Relaxed structures from a DFT study of Ti(NH2)(HI) adsorbed on N/Ti-terminated TiN(100)

They can include metastable forms and reference structures, such as a clean host or a free molecule. Learned potentials proposed many of the starting structures, and made any amorphous part.

A slab (H3IN49Ti49, net moment 0.5 μB), relaxed in rev-vdW-DF2 with the first 48 atoms held:
102
Lattice="10.7848 0 0 -4.148 9.9552 0 0 0 25" pbc="T T F"
N 0.01 0 6
Ti 2.084 0.415 6
N 4.158 0.83 6
Ti 6.232 1.244 6
N 8.306 1.659 6
Ti -0.405 2.074 6
N 1.669 2.489 6
Ti 3.743 2.904 6
N 5.817 3.318 6
Ti 7.891 3.733 6
N -0.82 4.148 6
Ti 1.254 4.563 6
N 3.328 4.978 6
Ti 5.402 5.392 6
N 7.476 5.807 6
Ti -1.234 6.222 6
N 0.84 6.637 6
Ti 2.914 7.052 6
N 4.988 7.466 6
Ti 7.062 7.881 6
N -1.649 8.296 6
Ti 0.425 8.711 6
N 2.499 9.126 6
Ti 4.573 9.54 6
Ti 0.01 0 8.115
N 2.084 0.415 8.115
Ti 4.158 0.83 8.115
N 6.232 1.244 8.115
Ti 8.306 1.659 8.115
N -0.405 2.074 8.115
Ti 1.669 2.489 8.115
N 3.743 2.904 8.115
Ti 5.817 3.318 8.115
N 7.891 3.733 8.115
Ti -0.82 4.148 8.115
N 1.254 4.563 8.115
Ti 3.328 4.978 8.115
N 5.402 5.392 8.115
Ti 7.476 5.807 8.115
N -1.234 6.222 8.115
Ti 0.84 6.637 8.115
N 2.914 7.052 8.115
Ti 4.988 7.466 8.115
N 7.062 7.881 8.115
Ti -1.649 8.296 8.115
N 0.425 8.711 8.115
Ti 2.499 9.126 8.115
N 4.573 9.54 8.115
Ti 2.083 0.417 10.21
N 4.157 0.829 10.24
Ti 6.231 1.254 10.219
N 8.306 1.662 10.243
Ti -0.409 2.076 10.211
N 1.668 2.488 10.239
Ti 3.752 2.918 10.226
Ti 7.868 3.755 10.237
N -0.824 4.147 10.238
Ti 1.263 4.564 10.213
N 3.333 4.98 10.247
Ti -1.257 6.215 10.22
N 0.837 6.637 10.24
Ti 2.936 7.043 10.227
Ti 7.049 7.854 10.233
N -1.651 8.296 10.238
Ti 0.429 8.71 10.209
N 2.498 9.125 10.241
Ti 4.572 9.529 10.22
N -4.138 9.952 10.242
N 5.816 3.32 10.255
Ti 5.405 5.394 10.322
N 7.474 5.806 10.251
N 4.987 7.464 10.254
Ti 0.022 0.012 12.232
Ti 4.142 0.82 12.231
Ti 8.319 1.655 12.233
Ti 1.666 2.473 12.232
Ti -0.806 4.134 12.224
Ti 0.827 6.65 12.228
Ti -1.646 8.312 12.225
Ti 2.481 9.126 12.234
Ti 5.822 3.236 12.307
Ti 3.239 4.961 12.291
Ti 4.967 7.547 12.307
N 2.082 0.414 12.383
N 6.229 1.234 12.392
N -0.405 2.072 12.381
N 3.727 2.876 12.363
N 7.908 3.714 12.371
N 1.238 4.558 12.38
N 5.381 5.388 12.383
Ti 7.558 5.822 12.363
N -1.213 6.228 12.369
N 2.889 7.069 12.364
N 7.073 7.907 12.372
N 0.421 8.712 12.378
N 4.57 9.551 12.393
Ti 5.391 5.394 14.281
N 7.356 5.779 14.569
H 7.94 5.045 14.983
H 7.612 6.678 14.989
I 3.061 4.929 15.569
H 3.274 4.98 17.44

A slab (H3IN49Ti49, net moment 0.8 μB), relaxed in rev-vdW-DF2 with the first 48 atoms held:
102
Lattice="10.7848 0 0 -4.148 9.9552 0 0 0 25" pbc="T T F"
N 0.01 0 6
Ti 2.084 0.415 6
N 4.158 0.83 6
Ti 6.232 1.244 6
N 8.306 1.659 6
Ti -0.405 2.074 6
N 1.669 2.489 6
Ti 3.743 2.904 6
N 5.817 3.318 6
Ti 7.891 3.733 6
N -0.82 4.148 6
Ti 1.254 4.563 6
N 3.328 4.978 6
Ti 5.402 5.392 6
N 7.476 5.807 6
Ti -1.234 6.222 6
N 0.84 6.637 6
Ti 2.914 7.052 6
N 4.988 7.466 6
Ti 7.062 7.881 6
N -1.649 8.296 6
Ti 0.425 8.711 6
N 2.499 9.126 6
Ti 4.573 9.54 6
Ti 0.01 0 8.115
N 2.084 0.415 8.115
Ti 4.158 0.83 8.115
N 6.232 1.244 8.115
Ti 8.306 1.659 8.115
N -0.405 2.074 8.115
Ti 1.669 2.489 8.115
N 3.743 2.904 8.115
Ti 5.817 3.318 8.115
N 7.891 3.733 8.115
Ti -0.82 4.148 8.115
N 1.254 4.563 8.115
Ti 3.328 4.978 8.115
N 5.402 5.392 8.115
Ti 7.476 5.807 8.115
N -1.234 6.222 8.115
Ti 0.84 6.637 8.115
N 2.914 7.052 8.115
Ti 4.988 7.466 8.115
N 7.062 7.881 8.115
Ti -1.649 8.296 8.115
N 0.425 8.711 8.115
Ti 2.499 9.126 8.115
N 4.573 9.54 8.115
Ti 2.082 0.417 10.212
N 4.162 0.829 10.239
Ti 6.247 1.216 10.235
Ti -0.406 2.071 10.217
N 1.672 2.49 10.236
Ti 3.745 2.898 10.211
N 5.818 3.314 10.243
Ti 7.894 3.731 10.219
N -0.819 4.151 10.236
Ti 1.254 4.559 10.209
N 3.328 4.979 10.242
Ti 5.405 5.407 10.219
N 7.476 5.807 10.241
Ti -1.243 6.221 10.209
N 0.841 6.636 10.24
Ti 2.931 7.08 10.237
N 4.985 7.468 10.243
Ti 7.032 7.883 10.23
N -1.648 8.296 10.242
Ti 0.454 8.72 10.225
N 2.5 9.125 10.246
N 8.307 1.656 10.259
Ti 4.561 9.527 10.33
N -4.142 9.953 10.251
Ti 4.144 0.842 12.227
Ti 1.674 2.506 12.229
Ti 5.805 3.319 12.232
Ti -0.804 4.158 12.229
Ti 3.313 4.96 12.232
Ti 7.496 5.8 12.236
Ti 0.836 6.621 12.226
Ti -1.643 8.284 12.228
Ti 0.088 0.037 12.27
Ti 8.313 1.739 12.279
Ti 5.006 7.366 12.311
N 2.09 0.421 12.385
N 6.223 1.262 12.376
N -0.39 2.096 12.368
N 3.745 2.903 12.382
N 7.897 3.736 12.391
N 1.256 4.563 12.382
N 5.406 5.371 12.392
N -1.232 6.222 12.379
N 2.893 7.019 12.372
N 7.087 7.877 12.359
N 0.399 8.704 12.371
Ti 2.423 9.117 12.36
N 4.587 9.529 12.418
Ti 4.567 9.256 14.313
N 2.577 9.242 14.582
H 6.202 0.108 14.904
H 2.197 8.413 15.051
I 5.95 7.381 15.679
H 6.571 7.694 17.354

A slab (H3IN49Ti49), relaxed in rev-vdW-DF2 with the first 48 atoms held:
102
Lattice="10.7848 0 0 -4.148 9.9552 0 0 0 25" pbc="T T F"
N 0.01 0 6
Ti 2.084 0.415 6
N 4.158 0.83 6
Ti 6.232 1.244 6
N 8.306 1.659 6
Ti -0.405 2.074 6
N 1.669 2.489 6
Ti 3.743 2.904 6
N 5.817 3.318 6
Ti 7.891 3.733 6
N -0.82 4.148 6
Ti 1.254 4.563 6
N 3.328 4.978 6
Ti 5.402 5.392 6
N 7.476 5.807 6
Ti -1.234 6.222 6
N 0.84 6.637 6
Ti 2.914 7.052 6
N 4.988 7.466 6
Ti 7.062 7.881 6
N -1.649 8.296 6
Ti 0.425 8.711 6
N 2.499 9.126 6
Ti 4.573 9.54 6
Ti 0.01 0 8.115
N 2.084 0.415 8.115
Ti 4.158 0.83 8.115
N 6.232 1.244 8.115
Ti 8.306 1.659 8.115
N -0.405 2.074 8.115
Ti 1.669 2.489 8.115
N 3.743 2.904 8.115
Ti 5.817 3.318 8.115
N 7.891 3.733 8.115
Ti -0.82 4.148 8.115
N 1.254 4.563 8.115
Ti 3.328 4.978 8.115
N 5.402 5.392 8.115
Ti 7.476 5.807 8.115
N -1.234 6.222 8.115
Ti 0.84 6.637 8.115
N 2.914 7.052 8.115
Ti 4.988 7.466 8.115
N 7.062 7.881 8.115
Ti -1.649 8.296 8.115
N 0.425 8.711 8.115
Ti 2.499 9.126 8.115
N 4.573 9.54 8.115
Ti 2.094 0.407 10.218
Ti -0.417 2.064 10.22
N 1.671 2.495 10.243
Ti 3.774 2.898 10.233
N 5.815 3.316 10.243
Ti 7.868 3.709 10.232
N -0.823 4.147 10.243
Ti 1.255 4.595 10.211
N 3.325 4.978 10.242
Ti 5.395 5.362 10.221
N 7.481 5.809 10.238
Ti -1.197 6.234 10.21
N 0.839 6.637 10.232
Ti 2.875 7.058 10.228
N 4.984 7.465 10.242
Ti 7.067 7.893 10.208
N -1.644 8.294 10.245
Ti 0.441 8.692 10.236
Ti 4.555 9.561 10.227
N -4.138 9.954 10.24
N 4.161 0.824 10.259
Ti 6.231 1.254 10.333
N 8.301 1.66 10.254
N 2.499 9.13 10.255
Ti 1.66 2.498 12.226
Ti -0.815 4.165 12.235
Ti 3.304 4.991 12.231
Ti 7.489 5.818 12.217
Ti 5.011 7.461 12.223
Ti -1.65 8.276 12.242
Ti -4.126 9.94 12.233
Ti 4.077 0.804 12.307
Ti 8.391 1.674 12.309
N 1.252 4.543 12.346
Ti 2.521 9.029 12.32
N 4.597 9.53 12.348
N 2.078 0.409 12.391
N 6.233 1.239 12.397
N -0.393 2.077 12.392
N 3.716 2.914 12.369
Ti 5.794 3.412 12.353
N 7.91 3.761 12.366
N 5.397 5.425 12.366
N -1.25 6.215 12.354
Ti 0.812 6.612 12.435
N 2.923 7.028 12.354
N 7.064 7.879 12.376
N 0.409 8.695 12.363
H 0.777 6.51 14.201
Ti 6.25 1.328 14.282
N 5.839 3.27 14.575
H 4.937 3.525 14.992
H 6.564 3.868 14.985
I 2.704 8.962 15.392

A slab (H3IN49Ti49), relaxed in rev-vdW-DF2 with the first 48 atoms held:
102
Lattice="10.7848 0 0 -4.148 9.9552 0 0 0 25" pbc="T T F"
N 0.01 0 6
Ti 2.084 0.415 6
N 4.158 0.83 6
Ti 6.232 1.244 6
N 8.306 1.659 6
Ti -0.405 2.074 6
N 1.669 2.489 6
Ti 3.743 2.904 6
N 5.817 3.318 6
Ti 7.891 3.733 6
N -0.82 4.148 6
Ti 1.254 4.563 6
N 3.328 4.978 6
Ti 5.402 5.392 6
N 7.476 5.807 6
Ti -1.234 6.222 6
N 0.84 6.637 6
Ti 2.914 7.052 6
N 4.988 7.466 6
Ti 7.062 7.881 6
N -1.649 8.296 6
Ti 0.425 8.711 6
N 2.499 9.126 6
Ti 4.573 9.54 6
Ti 0.01 0 8.115
N 2.084 0.415 8.115
Ti 4.158 0.83 8.115
N 6.232 1.244 8.115
Ti 8.306 1.659 8.115
N -0.405 2.074 8.115
Ti 1.669 2.489 8.115
N 3.743 2.904 8.115
Ti 5.817 3.318 8.115
N 7.891 3.733 8.115
Ti -0.82 4.148 8.115
N 1.254 4.563 8.115
Ti 3.328 4.978 8.115
N 5.402 5.392 8.115
Ti 7.476 5.807 8.115
N -1.234 6.222 8.115
Ti 0.84 6.637 8.115
N 2.914 7.052 8.115
Ti 4.988 7.466 8.115
N 7.062 7.881 8.115
Ti -1.649 8.296 8.115
N 0.425 8.711 8.115
Ti 2.499 9.126 8.115
N 4.573 9.54 8.115
N 0.012 0.002 10.243
Ti 2.112 0.4 10.24
Ti 6.211 1.225 10.232
N 8.303 1.658 10.242
Ti -0.402 2.072 10.211
N 1.669 2.484 10.239
Ti 3.745 2.88 10.22
N 5.818 3.317 10.238
Ti 7.894 3.732 10.21
N -0.82 4.147 10.24
Ti 1.252 4.57 10.212
N 3.33 4.974 10.239
Ti 5.401 5.394 10.209
N 7.477 5.806 10.241
Ti -1.224 6.24 10.229
N 0.84 6.643 10.25
Ti 2.898 7.064 10.221
N 4.988 7.465 10.239
Ti 7.072 7.884 10.218
N -1.649 8.296 10.246
Ti 4.564 9.536 10.219
N 4.157 0.826 10.251
Ti 0.419 8.713 10.319
N 2.496 9.123 10.258
Ti -0.005 0.011 12.234
Ti 8.309 1.674 12.231
Ti 1.651 2.493 12.226
Ti 5.831 3.328 12.225
Ti -0.831 4.144 12.234
Ti 3.347 4.968 12.227
Ti 7.472 5.787 12.233
Ti 4.992 7.449 12.231
Ti 0.874 6.553 12.292
Ti -1.743 8.272 12.308
Ti 2.576 9.13 12.296
N 2.057 0.425 12.372
Ti 4.147 0.912 12.362
N 6.25 1.26 12.375
N -0.408 2.074 12.381
N 3.741 2.923 12.372
N 7.892 3.732 12.383
N 1.258 4.549 12.382
N 5.405 5.388 12.379
N -1.252 6.199 12.369
N 2.94 7.036 12.361
N 7.044 7.874 12.392
N 0.419 8.688 12.383
N 4.577 9.54 12.392
Ti 0.269 8.664 14.278
N 4.216 0.698 14.574
H 3.332 0.985 15.013
H 4.972 1.269 14.961
I 0.786 6.364 15.599
H 0.34 6.456 17.397
